Relaxed structures: BeCd4Te5

In BeCd4Te5, one Cd atom in 12 was replaced by Zn, Au or Tl. All runs used one cell of 30 atoms, in which the atoms and the lattice relaxed.

Zn substituting for Cd in BeCd4Te5 (I-4), 1 in 12, relaxed in r2SCAN:
30
Lattice="-9.9801 0.0235 0.0009 -0.0235 10.0183 -0.0004 -5.001 5.0213 -9.5374" pbc="T T T"
Cd -12.878 8.99 -9.534
Cd -7.094 11.057 -9.537
Te -6.821 5.914 -8.158
Te -13.2 14.166 -8.119
Te -5.002 10.005 -7.969
Te -9.138 11.894 -7.771
Te -10.833 8.219 -7.729
Cd -7.882 4 -6.351
Cd -12.071 6.066 -6.355
Cd -6.063 7.964 -6.341
Be -9.978 10.076 -6.326
Cd -4.034 12.092 -6.335
Te -8.12 9.282 -4.873
Te -11.835 10.931 -4.948
Te -9.967 5.063 -4.772
Te -4.158 6.812 -4.586
Te -5.935 3.086 -4.506
Cd -10.956 2.953 -3.178
Be -5.016 4.972 -3.173
Cd -8.96 7.164 -3.181
Cd -2.989 8.997 -3.185
Zn -7.091 11.069 -3.162
Te -3.156 4.121 -1.788
Te -6.829 5.896 -1.778
Te -5.129 10.072 -1.674
Te -8.996 1.808 -1.473
Te -0.923 8.203 -1.412
Cd -3.992 2.069 -0.029
Cd -6.05 7.968 -0.018
Be -9.983 10.048 -0.026

Zn substituting for Cd in BeCd4Te5 (I-4), 1 in 12, relaxed in PBEsol:
30
Lattice="-9.879 0.0206 0.0009 -0.0206 9.9124 -0.0004 -4.949 4.9669 -9.4391" pbc="T T T"
Cd -12.745 8.894 -9.436
Cd -7.021 10.939 -9.437
Te -6.75 5.848 -8.074
Te -13.063 14.013 -8.037
Te -4.949 9.898 -7.886
Te -9.044 11.765 -7.688
Te -10.722 8.129 -7.648
Cd -7.799 3.955 -6.285
Cd -11.949 5.997 -6.289
Cd -5.998 7.875 -6.276
Be -9.875 9.963 -6.262
Cd -3.99 11.964 -6.271
Te -11.712 10.811 -4.899
Te -8.038 9.179 -4.828
Te -9.865 5.005 -4.723
Te -5.871 3.053 -4.459
Te -4.113 6.741 -4.536
Cd -10.845 2.918 -3.146
Be -4.963 4.919 -3.142
Cd -8.87 7.086 -3.149
Cd -2.954 8.903 -3.149
Zn -7.018 10.949 -3.132
Te -3.123 4.078 -1.771
Te -6.758 5.832 -1.764
Te -5.073 9.963 -1.654
Te -8.907 1.788 -1.454
Te -0.909 8.116 -1.394
Cd -3.951 2.048 -0.029
Cd -5.986 7.881 -0.018
Be -9.88 9.942 -0.024

Au substituting for Cd in BeCd4Te5 (I-4), 1 in 12, relaxed in r2SCAN:
30
Lattice="-10.0183 -0.0034 0.0033 0.0034 9.986 0.0127 -5.0044 4.9792 -9.5434" pbc="T T T"
Cd -7.081 10.991 -9.528
Te -6.83 5.843 -8.126
Te -13.181 14.082 -8.128
Te -4.989 9.967 -7.944
Te -10.879 8.145 -7.757
Te -9.134 11.813 -7.763
Cd -12.101 6.005 -6.351
Cd -7.904 3.932 -6.319
Cd -6.075 7.915 -6.337
Be -10.008 9.978 -6.347
Cd -3.993 12.061 -6.328
Te -8.166 9.182 -4.924
Te -11.841 10.848 -4.944
Te -10.007 4.986 -4.759
Te -4.141 6.803 -4.579
Te -5.896 3.088 -4.526
Cd -11.009 2.888 -3.157
Be -5.012 4.959 -3.181
Cd -8.972 7.106 -3.198
Au -7.137 11.016 -3.18
Cd -2.957 8.969 -3.149
Te -3.163 4.106 -1.773
Te -6.838 5.863 -1.778
Te -5.072 10.045 -1.645
Te -9.085 1.779 -1.425
Te -0.876 8.164 -1.398
Be -10.011 0.002 -0.001
Cd -3.983 2.048 -0.006
Cd -7.932 3.934 -0.01
Cd -6.016 7.942 -0.034

Au substituting for Cd in BeCd4Te5 (I-4), 1 in 12, relaxed in PBEsol:
30
Lattice="-9.9159 -0.0001 0.0031 0.0001 9.8827 0.016 -4.9549 4.926 -9.4364" pbc="T T T"
Cd -7.012 10.876 -9.418
Te -6.762 5.78 -8.037
Te -13.048 13.94 -8.039
Te -4.942 9.868 -7.848
Te -10.771 8.062 -7.671
Te -9.043 11.691 -7.67
Cd -11.983 5.946 -6.28
Cd -6.016 7.829 -6.266
Be -9.909 9.873 -6.275
Cd -3.957 11.942 -6.251
Cd -7.822 3.893 -6.247
Te -8.082 9.091 -4.867
Te -11.724 10.737 -4.888
Te -9.909 4.934 -4.708
Te -5.84 3.052 -4.467
Te -4.101 6.734 -4.524
Cd -8.883 7.03 -3.166
Cd -10.904 2.861 -3.12
Be -4.964 4.91 -3.145
Cd -2.923 8.873 -3.108
Au -7.068 10.897 -3.135
Te -3.135 4.066 -1.753
Te -6.771 5.804 -1.759
Te -5.022 9.941 -1.63
Te -8.992 1.768 -1.412
Te -0.862 8.077 -1.379
Be -9.909 0.007 -0.002
Cd -3.944 2.025 -0.006
Cd -7.856 3.9 -0.005
Cd -5.952 7.86 -0.031

Tl substituting for Cd in BeCd4Te5 (I-4), 1 in 12, spin-polarized, relaxed in r2SCAN:
30
Lattice="-10.1165 -0.0427 0.0058 0.0427 10.0775 0.0063 -5.0314 5.0114 -9.6338" pbc="T T T"
Be -5.057 4.996 -9.599
Cd -9.025 7.12 -9.615
Cd -13.053 9.019 -9.624
Cd -7.11 11.083 -9.618
Cd -11.066 12.954 -9.618
Te -6.893 5.863 -8.196
Te -13.231 14.19 -8.226
Te -5.016 10.079 -7.996
Te -11.002 8.171 -7.864
Te -9.169 11.851 -7.809
Cd -6.017 7.922 -6.457
Be -10.096 9.987 -6.454
Cd -8.014 3.961 -6.407
Cd -12.192 6.014 -6.409
Cd -3.909 12.176 -6.447
Te -8.301 8.97 -5.121
Te -11.9 10.894 -5.004
Te -10.116 4.953 -4.796
Te -5.826 3.314 -4.709
Te -4.107 6.911 -4.613
Cd -11.196 2.88 -3.209
Be -5.008 5.082 -3.209
Cd -9.067 7.039 -3.194
Cd -2.864 9.042 -3.192
Tl -7.16 11.088 -3.249
Te -3.204 4.167 -1.779
Te -6.873 5.902 -1.786
Te -4.914 10.029 -1.523
Te -0.824 8.218 -1.395
Te -9.369 1.859 -1.296

Tl substituting for Cd in BeCd4Te5 (I-4), 1 in 12, spin-polarized, relaxed in PBEsol:
30
Lattice="-10.0051 -0.0294 0.0016 0.0294 9.9746 0.0004 -4.9863 4.9722 -9.541" pbc="T T T"
Cd -8.936 7.07 -9.526
Cd -12.915 8.94 -9.531
Cd -7.052 10.977 -9.535
Cd -10.972 12.832 -9.524
Be -4.976 14.924 -9.512
Te -13.112 14.064 -8.154
Te -6.82 5.824 -8.13
Te -4.978 9.981 -7.932
Te -10.885 8.105 -7.782
Te -9.085 11.746 -7.743
Cd -7.942 3.946 -6.362
Cd -12.071 5.972 -6.352
Cd -5.969 7.858 -6.393
Be -10.001 9.914 -6.392
Cd -3.9 12.057 -6.389
Te -8.213 8.927 -5.061
Te -11.793 10.804 -4.969
Te -10.012 4.93 -4.757
Te -5.795 3.285 -4.665
Te -4.082 6.84 -4.573
Cd -11.07 2.869 -3.188
Be -4.969 5.033 -3.179
Cd -8.969 6.992 -3.17
Cd -2.842 8.948 -3.173
Tl -7.07 10.985 -3.201
Te -3.176 4.125 -1.777
Te -6.809 5.846 -1.773
Te -4.867 9.924 -1.509
Te -0.829 8.133 -1.387
Te -9.257 1.844 -1.3
